Relaxed structures from a DFT study of these cases:
- MoOF4 adsorbed on amorphous Ta2O5 with 4.7 OH per nm²
- the reaction MoOF4 → MoOF3* + F* on amorphous Ta2O5 with 4.7 OH per nm²
- the reaction O-H* + MoOF4 → O-MoOF3* + HF on amorphous Ta2O5 with 4.7 OH per nm²
- the reaction O-H* + MoOF4 → O-MoF4(OH)* on amorphous Ta2O5 with 4.7 OH per nm²

They can include metastable forms and reference structures, such as a clean host or a free molecule. Learned potentials proposed many of the starting structures, and made any amorphous part.

A slab (F4H12MoO67Ta24), relaxed in r2SCAN+rVV10 with the first 49 atoms held:
108
Lattice="11.1278 0 0 -0.443 11.4116 0 0 0 30" pbc="T T F"
H 3.724 9.519 6
H 2.882 7.387 6.176
O 2.842 9.295 6.318
O 2.924 6.495 6.567
H 0.595 9.244 6.573
H 1.854 0.684 7.546
O 0.745 9.534 7.479
H 6.773 5.905 7.679
O 9.882 7.999 7.74
O 7.698 6.181 7.752
O 4.599 10.292 7.785
O 2.536 0.328 8.125
O 4.84 5.154 8.054
Ta 2.679 9.712 8.248
Ta 3.183 6.081 8.387
O 7.596 0.341 8.471
O 9.711 10.951 8.577
H 5.228 4.592 8.747
O 1.61 5.16 8.701
O 10.525 2.332 8.774
O 10.202 5.142 8.752
Ta 9.133 6.652 8.841
O 3.209 7.957 8.753
Ta 5.841 0.005 9.033
O 1.934 2.64 8.963
Ta 10.502 9.309 9.037
O 4.866 1.625 9.154
Ta 9.224 1.087 9.33
Ta 0.372 3.85 9.551
O 7.918 2.576 9.663
O 1.227 9.526 9.707
Ta 3.028 1.444 9.814
O 8.508 8.423 9.819
O 3.427 10.754 9.916
O -0.254 7.551 10.128
O 3.652 5.792 10.381
O 8.093 5.994 10.474
O 5.946 4.169 10.618
O 5.814 10.594 10.649
Ta 7.89 4.029 10.814
O 9.86 3.814 10.904
O 9.649 0.663 11.041
O 5.704 8.032 10.97
O 10.435 9.963 11.014
O 1.763 1.004 11.234
O 3.557 2.826 11.165
O 1.224 3.877 11.188
Ta 7.494 7.897 11.373
O 2.809 8.551 11.393
Ta 0.801 8.46 11.544
Ta 4.329 4.608 11.552
Ta 4.371 9.516 11.581
Ta 0.228 0.018 12.213
O 1.309 6.778 12.437
O 7.707 9.392 12.484
O 3.781 11.167 12.523
O -0.055 2.042 12.551
O 7.999 3.531 12.593
Ta 1.945 2.722 12.725
O 1.02 10.013 12.688
O 10.282 8.063 12.75
O 5.394 5.503 12.862
Ta 10.017 3.583 13.014
O 2.928 4.6 12.976
O 10.007 5.419 12.982
O 7.729 6.812 12.985
O 4.813 8.941 13.316
O 3.556 2.254 13.652
O 9.735 11.086 13.699
O 1.593 0.876 13.772
O 0.8 3.906 13.879
Ta 1.732 5.865 13.99
Ta 3.438 0.336 14.078
Ta 9.651 6.985 14.112
O 7.237 0.002 14.199
Ta 8.217 10.166 14.178
Ta 6.529 5.904 14.312
O 3.007 7.061 14.567
O 9.367 3.122 14.765
O 2.871 10.001 14.946
O 0.157 6.59 14.951
O 8.693 8.472 14.951
O 8.34 5.643 15.137
Ta 4.152 8.601 15.124
O 6.278 4.224 15.227
O 5.666 7.192 15.207
O 4.767 0.782 15.437
Ta 7.947 3.65 15.906
O 2.285 4.905 15.921
O 5.436 9.766 15.919
Ta 6.459 0.187 15.998
H 1.774 4.157 16.244
O 8.013 10.692 16.166
O 7.319 1.94 16.328
H 2.752 5.32 16.696
H 8.193 10.026 16.837
O 3.697 8.054 16.992
O 8.485 4.213 17.609
F 5.848 6.709 17.91
O 5.864 11.313 17.968
H 8.278 5.036 18.064
F 3.453 5.793 18.076
H 6.64 0.55 18.595
Mo 4.288 7.497 18.604
H 5.404 9.957 18.567
O 5.112 9.056 18.961
F 2.696 7.897 19.452
F 4.77 6.629 20.187

A slab (H12O66Ta24), relaxed in r2SCAN+rVV10 with the first 49 atoms held:
102
Lattice="11.1278 0 0 -0.443 11.4116 0 0 0 30" pbc="T T F"
H 3.724 9.519 6
H 2.882 7.387 6.176
O 2.842 9.295 6.318
O 2.924 6.495 6.567
H 0.595 9.244 6.573
H 1.854 0.684 7.546
O 0.745 9.534 7.479
H 6.773 5.905 7.679
O 9.882 7.999 7.74
O 7.698 6.181 7.752
O 4.599 10.292 7.785
O 2.536 0.328 8.125
O 4.84 5.154 8.054
Ta 2.679 9.712 8.248
Ta 3.183 6.081 8.387
O 7.596 0.341 8.471
O 9.711 10.951 8.577
H 5.228 4.592 8.747
O 1.61 5.16 8.701
O 10.525 2.332 8.774
O 10.202 5.142 8.752
Ta 9.133 6.652 8.841
O 3.209 7.957 8.753
Ta 5.841 0.005 9.033
O 1.934 2.64 8.963
Ta 10.502 9.309 9.037
O 4.866 1.625 9.154
Ta 9.224 1.087 9.33
Ta 0.372 3.85 9.551
O 7.918 2.576 9.663
O 1.227 9.526 9.707
Ta 3.028 1.444 9.814
O 8.508 8.423 9.819
O 3.427 10.754 9.916
O -0.254 7.551 10.128
O 3.652 5.792 10.381
O 8.093 5.994 10.474
O 5.946 4.169 10.618
O 5.814 10.594 10.649
Ta 7.89 4.029 10.814
O 9.86 3.814 10.904
O 9.649 0.663 11.041
O 5.704 8.032 10.97
O 10.435 9.963 11.014
O 1.763 1.004 11.234
O 3.557 2.826 11.165
O 1.224 3.877 11.188
Ta 7.494 7.897 11.373
O 2.809 8.551 11.393
Ta 0.818 8.414 11.546
Ta 4.325 4.611 11.552
Ta 4.375 9.521 11.608
Ta -0.2 11.397 12.215
O 1.226 6.729 12.374
O 7.716 9.407 12.467
O 3.768 11.225 12.507
O -0.048 2.024 12.561
O 8.005 3.508 12.583
Ta 1.943 2.72 12.715
O 10.235 8.1 12.744
O 1.003 9.98 12.717
O 2.917 4.61 12.948
O 5.38 5.503 12.894
Ta 10.041 3.593 12.969
O 9.945 5.438 12.994
O 7.704 6.834 13.007
O 4.828 9.024 13.34
O 3.555 2.314 13.714
O 9.712 11.103 13.696
O 1.634 0.875 13.758
O 0.775 3.929 13.812
Ta 1.74 5.848 14.021
Ta 3.485 0.392 14.08
Ta 9.66 7.013 14.094
O 2.979 7.27 14.193
Ta 8.205 10.157 14.163
O 6.722 11.315 14.249
Ta 6.488 5.961 14.33
O 9.388 3.188 14.746
O 0.164 6.622 14.944
O 8.662 8.484 14.972
O 2.895 10.108 15.032
Ta 3.98 8.56 15.133
O 8.336 5.695 15.169
O 5.63 7.25 15.246
O 6.287 4.314 15.299
O 4.846 0.81 15.455
O 2.47 5.176 15.714
H 3.055 4.423 15.831
Ta 8.033 3.781 15.889
Ta 6.54 0.355 16.074
O 5.431 9.706 16.114
O 8.012 10.762 16.176
O 7.37 2.05 16.271
H 6.085 9.105 16.489
H 3.055 6.894 16.803
O 3.374 7.811 16.777
H 8.424 10.339 16.932
O 8.6 4.245 17.623
H 9.156 4.982 17.885
O 6.342 0.148 17.966
H 5.471 10.838 18.429

A slab (F4H12MoO67Ta24), relaxed in r2SCAN+rVV10 with the first 49 atoms held:
108
Lattice="11.1278 0 0 -0.443 11.4116 0 0 0 30" pbc="T T F"
H 3.724 9.519 6
H 2.882 7.387 6.176
O 2.842 9.295 6.318
O 2.924 6.495 6.567
H 0.595 9.244 6.573
H 1.854 0.684 7.546
O 0.745 9.534 7.479
H 6.773 5.905 7.679
O 9.882 7.999 7.74
O 7.698 6.181 7.752
O 4.599 10.291 7.785
O 2.536 0.328 8.125
O 4.84 5.154 8.054
Ta 2.679 9.712 8.248
Ta 3.183 6.081 8.387
O 7.596 0.341 8.471
O 9.711 10.951 8.577
H 5.228 4.593 8.747
O 1.61 5.16 8.701
O 10.525 2.332 8.774
O 10.202 5.142 8.752
Ta 9.133 6.652 8.841
O 3.209 7.957 8.753
Ta 5.841 0.005 9.033
O 1.934 2.64 8.963
Ta 10.502 9.309 9.037
O 4.866 1.625 9.154
Ta 9.224 1.087 9.33
Ta 0.371 3.85 9.551
O 7.918 2.576 9.663
O 1.227 9.525 9.707
Ta 3.028 1.444 9.814
O 8.508 8.423 9.819
O 3.427 10.754 9.916
O -0.254 7.551 10.129
O 3.652 5.793 10.381
O 8.093 5.995 10.474
O 5.946 4.169 10.618
O 5.814 10.594 10.649
Ta 7.89 4.029 10.814
O 9.86 3.814 10.904
O 9.649 0.663 11.041
O 5.704 8.032 10.97
O 10.435 9.963 11.014
O 1.763 1.004 11.234
O 3.557 2.826 11.165
O 1.224 3.877 11.188
Ta 7.494 7.897 11.373
O 2.809 8.551 11.393
Ta 4.326 4.609 11.544
Ta 0.805 8.456 11.543
Ta 4.369 9.522 11.588
Ta 0.228 0.014 12.221
O 1.306 6.764 12.431
O 7.707 9.385 12.489
O 3.776 11.202 12.511
O -0.054 2.045 12.576
O 8.004 3.522 12.597
Ta 1.948 2.72 12.719
O 1.011 10.003 12.697
O 5.389 5.539 12.826
O 10.289 8.065 12.757
Ta 10.003 3.585 13.041
O 2.929 4.607 12.953
O 10.01 5.419 12.998
O 7.753 6.806 12.974
O 4.774 8.992 13.333
O 3.562 2.285 13.688
O 9.715 11.095 13.689
O 1.626 0.874 13.763
O 0.816 3.91 13.877
Ta 1.702 5.833 13.986
Ta 3.485 0.372 14.085
Ta 9.653 7.001 14.12
Ta 8.198 10.17 14.186
O 6.763 11.374 14.225
Ta 6.518 5.93 14.271
O 2.961 7.111 14.543
O 9.408 3.234 14.826
O 0.158 6.573 14.958
O 8.697 8.485 14.963
O 2.892 10.043 14.998
O 6.302 4.218 15.142
O 8.324 5.699 15.146
O 5.663 7.265 15.081
Ta 4.058 8.562 15.123
O 4.838 0.769 15.438
O 2.471 4.927 15.806
Ta 7.944 3.789 15.933
O 5.576 9.682 15.933
Ta 6.548 0.319 16.076
H 2.22 4.045 16.092
O 8.045 10.757 16.18
O 7.376 2.013 16.268
H 3.354 5.201 16.28
H 6.01 9.084 16.596
F 4.572 5.562 16.883
H 8.33 10.189 16.902
O 3.823 8.041 17.014
F 6.331 7.882 17.603
O 8.197 4.382 17.678
O 6.298 0.029 17.922
H 7.594 4.903 18.238
Mo 4.682 7.088 18.348
H 5.647 10.73 18.533
F 5.983 5.868 18.995
F 3.259 6.081 18.978
O 4.617 8.196 19.601

A slab (H12O66Ta24), relaxed in r2SCAN+rVV10 with the first 49 atoms held:
102
Lattice="11.1278 0 0 -0.443 11.4116 0 0 0 30" pbc="T T F"
H 3.724 9.519 6
H 2.882 7.387 6.176
O 2.842 9.295 6.318
O 2.924 6.495 6.567
H 0.595 9.244 6.573
H 1.854 0.684 7.546
O 0.745 9.534 7.479
H 6.773 5.905 7.679
O 9.882 7.999 7.74
O 7.698 6.181 7.752
O 4.599 10.291 7.785
O 2.536 0.328 8.125
O 4.84 5.154 8.054
Ta 2.679 9.712 8.248
Ta 3.183 6.081 8.387
O 7.596 0.341 8.471
O 9.711 10.951 8.577
H 5.228 4.593 8.747
O 1.61 5.16 8.701
O 10.525 2.332 8.774
O 10.202 5.142 8.752
Ta 9.133 6.652 8.841
O 3.209 7.957 8.753
Ta 5.841 0.005 9.033
O 1.934 2.64 8.963
Ta 10.502 9.309 9.037
O 4.866 1.625 9.154
Ta 9.224 1.087 9.33
Ta 0.371 3.85 9.551
O 7.918 2.576 9.663
O 1.227 9.525 9.707
Ta 3.028 1.444 9.814
O 8.508 8.423 9.819
O 3.427 10.754 9.916
O -0.254 7.551 10.129
O 3.652 5.793 10.381
O 8.093 5.995 10.474
O 5.946 4.169 10.618
O 5.814 10.594 10.649
Ta 7.89 4.029 10.814
O 9.86 3.814 10.904
O 9.649 0.663 11.041
O 5.704 8.032 10.97
O 10.435 9.963 11.014
O 1.763 1.004 11.234
O 3.557 2.826 11.165
O 1.224 3.877 11.188
Ta 7.494 7.897 11.373
O 2.809 8.551 11.393
Ta 4.335 4.61 11.547
Ta 0.836 8.476 11.508
Ta 4.397 9.509 11.647
Ta 0.222 0.009 12.224
O 1.211 6.696 12.273
O 7.733 9.404 12.464
O 3.736 11.214 12.511
O -0.052 2.034 12.555
O 8.012 3.529 12.589
Ta 1.958 2.692 12.726
O 10.28 8.102 12.749
O 1.01 10.002 12.71
O 5.395 5.514 12.876
Ta 10.052 3.603 12.974
O 2.951 4.576 12.98
O 9.988 5.445 12.99
O 7.733 6.836 13.003
O 4.843 9.013 13.334
O 3.523 2.252 13.734
O 9.693 11.107 13.697
O 1.583 0.857 13.758
O 0.806 3.927 13.835
Ta 1.711 5.884 13.848
Ta 3.423 0.294 14.094
Ta 9.681 7.025 14.091
O 3.033 7.155 14.106
Ta 8.191 10.15 14.168
O 6.698 11.288 14.243
Ta 6.505 5.966 14.318
O 9.398 3.173 14.74
O 0.207 6.646 14.905
O 8.673 8.478 14.971
O 2.844 10.031 15.035
O 8.347 5.677 15.156
Ta 3.931 8.451 15.25
O 6.276 4.311 15.268
O 5.644 7.227 15.265
O 4.795 0.746 15.45
Ta 8.011 3.753 15.862
O 2.413 5.314 15.908
H 3.121 4.66 15.959
Ta 6.493 0.32 16.062
O 5.388 9.68 16.142
O 7.333 2.026 16.217
O 7.973 10.733 16.181
H 2.757 6.17 16.355
H 6.053 9.096 16.526
O 3.282 7.638 16.688
H 8.385 10.312 16.939
O 8.546 4.21 17.607
H 9.02 4.996 17.887
O 6.325 0.166 17.964
H 5.449 10.876 18.452
